Relaxed structures: LaHfNO2

One point defect at a time was put into LaHfNO2: N vacancy; La vacancy; Hf vacancy. The perfect cell has 30 atoms. Its lattice was held, and the atoms relaxed.

LaHfNO2 (I212121), relaxed in r2SCAN:
{"group": "I2_12_12_1", "cell": {"a": 5.856, "b": 5.864, "c": 8.103}, "sites": [["Hf", "4b", 0.25, 0.0155, 0.5], ["La", "4a", 0.2301, 0.5, 0.75], ["N", "4c", 0, 0.25, 0.5612], ["O", "4a", 0.1464, 0, 0.25], ["O", "4c", 0, 0.25, 0.945]]}

LaHfNO2 (I212121), relaxed in PBEsol:
{"group": "I2_12_12_1", "cell": {"a": 5.828, "b": 5.83, "c": 8.051}, "sites": [["Hf", "4a", 0.235, 0, 0.75], ["La", "4b", 0.25, 0.4792, 0.5], ["N", "4c", 0, 0.25, 0.687], ["O", "4b", 0.25, 0.1067, 0], ["O", "4c", 0, 0.25, 0.3075]]}

A neutral N vacancy in LaHfNO2 (I212121), 30-atom cell, spin-polarized, relaxed in r2SCAN:
{"group": "C2", "cell": {"a": 18.541, "b": 8.103, "c": 5.856, "beta": 108.41}, "sites": [["Hf", "4c", 0.0764, 0.421, 0.3159], ["Hf", "4c", 0.0881, 0.9142, 0.3281], ["Hf", "4c", 0.2454, 0.9168, 0.9956], ["La", "4c", 0.0808, 0.1611, 0.8357], ["La", "4c", 0.0861, 0.6623, 0.8085], ["La", "4c", 0.2431, 0.1719, 0.4734], ["N", "2b", 0, 0.47, 0.5], ["N", "4c", 0.164, 0.9801, 0.1529], ["N", "4c", 0.1707, 0.863, 0.6576], ["O", "2a", 0, 0.9759, 0], ["O", "2b", 0, 0.8639, 0.5], ["O", "4c", 0.0788, 0.1688, 0.4122], ["O", "4c", 0.0799, 0.667, 0.2201], ["O", "4c", 0.1594, 0.36, 0.1323], ["O", "4c", 0.1701, 0.4662, 0.6424], ["O", "4c", 0.2445, 0.6658, 0.0959]]}

A neutral N vacancy in LaHfNO2 (I212121), 30-atom cell, spin-polarized, relaxed in PBEsol:
{"group": "C2", "cell": {"a": 18.431, "b": 8.051, "c": 5.83, "beta": 108.44}, "sites": [["Hf", "4c", 0.0772, 0.4123, 0.8369], ["Hf", "4c", 0.0879, 0.9199, 0.8481], ["Hf", "4c", 0.2458, 0.9168, 0.4952], ["La", "4c", 0.0806, 0.6747, 0.3263], ["La", "4c", 0.0865, 0.1712, 0.3653], ["La", "4c", 0.2425, 0.6608, 0.0131], ["N", "2b", 0, 0.3616, 0.5], ["N", "4c", 0.164, 0.8513, 0.1751], ["N", "4c", 0.1706, 0.9719, 0.6829], ["O", "2a", 0, 0.8538, 0], ["O", "2b", 0, 0.9711, 0.5], ["O", "4c", 0.0789, 0.6643, 0.7436], ["O", "4c", 0.0795, 0.1665, 0.9426], ["O", "4c", 0.1583, 0.4752, 0.1878], ["O", "4c", 0.1702, 0.3644, 0.7001], ["O", "4c", 0.2441, 0.1676, 0.3896]]}

A neutral La vacancy in LaHfNO2 (I212121), 30-atom cell, spin-polarized, relaxed in r2SCAN:
{"group": "C2", "cell": {"a": 19.368, "b": 5.856, "c": 8.103, "beta": 114.73}, "sites": [["Hf", "4c", 0.0014, 0.2452, 0.7611], ["Hf", "4c", 0.1634, 0.7516, 0.9176], ["Hf", "4c", 0.1651, 0.7562, 0.4092], ["La", "2b", 0, 0.7634, 0.5], ["La", "4c", 0.1582, 0.2514, 0.6566], ["La", "4c", 0.1767, 0.2651, 0.1775], ["N", "4c", 0.0805, 0.9916, 0.773], ["N", "4c", 0.0984, 0.4549, 0.871], ["N", "4c", 0.2408, 0.0341, 0.5364], ["O", "2a", 0, 0.1863, 0], ["O", "2b", 0, 0.3516, 0.5], ["O", "4c", 0.0794, 0.9842, 0.3958], ["O", "4c", 0.0993, 0.4557, 0.3273], ["O", "4c", 0.1718, 0.8492, 0.1708], ["O", "4c", 0.1789, 0.6684, 0.6786], ["O", "4c", 0.2409, 0.0271, 0.9372]]}

A neutral La vacancy in LaHfNO2 (I212121), 30-atom cell, spin-polarized, relaxed in PBEsol:
{"group": "C2", "cell": {"a": 19.249, "b": 5.83, "c": 8.051, "beta": 114.72}, "sites": [["Hf", "4c", 0.0013, 0.7556, 0.7427], ["Hf", "4c", 0.1634, 0.2471, 0.9097], ["Hf", "4c", 0.1655, 0.2433, 0.4217], ["La", "2a", 0, 0.2365, 0], ["La", "4c", 0.1582, 0.7485, 0.1598], ["La", "4c", 0.1774, 0.7321, 0.6756], ["N", "4c", 0.0801, 0.0107, 0.8909], ["N", "4c", 0.0992, 0.5467, 0.8293], ["N", "4c", 0.2407, 0.9663, 0.4423], ["O", "2a", 0, 0.6467, 0], ["O", "2b", 0, 0.8138, 0.5], ["O", "4c", 0.0793, 0.016, 0.2612], ["O", "4c", 0.0997, 0.546, 0.3716], ["O", "4c", 0.1718, 0.1466, 0.6732], ["O", "4c", 0.1804, 0.3337, 0.1811], ["O", "4c", 0.2409, 0.9735, 0.0485]]}

A neutral Hf vacancy in LaHfNO2 (I212121), 30-atom cell, spin-polarized, relaxed in r2SCAN:
29
Lattice="5.8561 0 0 0 0 -8.103 -2.928 8.796 4.0515" pbc="T T T"
O 0.821 0.201 -6.164
O 4.747 2.669 -6.017
La 1.336 2.514 -5.864
N 3.06 7.205 -4.494
N 3.174 1.229 -4.294
O 2.53 4.044 -4.286
Hf 1.467 5.907 -4.12
Hf 4.298 3.054 -4.043
Hf -1.469 8.76 -4.011
N 0.066 1.683 -3.66
O -0.184 4.506 -3.6
N 0.102 7.424 -3.645
La 4.452 0.116 -2.104
La 1.452 2.667 -2.039
O 3.862 2.901 -1.997
La -1.407 5.92 -2.041
O 2.024 5.901 -2.05
O 2.071 0.204 -1.943
La 1.45 8.552 -1.786
O -0.149 1.368 -0.499
O -0.07 6.92 -0.458
N 0.325 4.02 -0.238
Hf 1.61 5.699 0.021
Hf 4.363 2.974 0.064
N 3.468 4.819 0.238
O 2.534 7.558 0.313
O 2.669 1.733 0.373
La -1.373 6.609 1.567
O 0.923 5.843 1.995
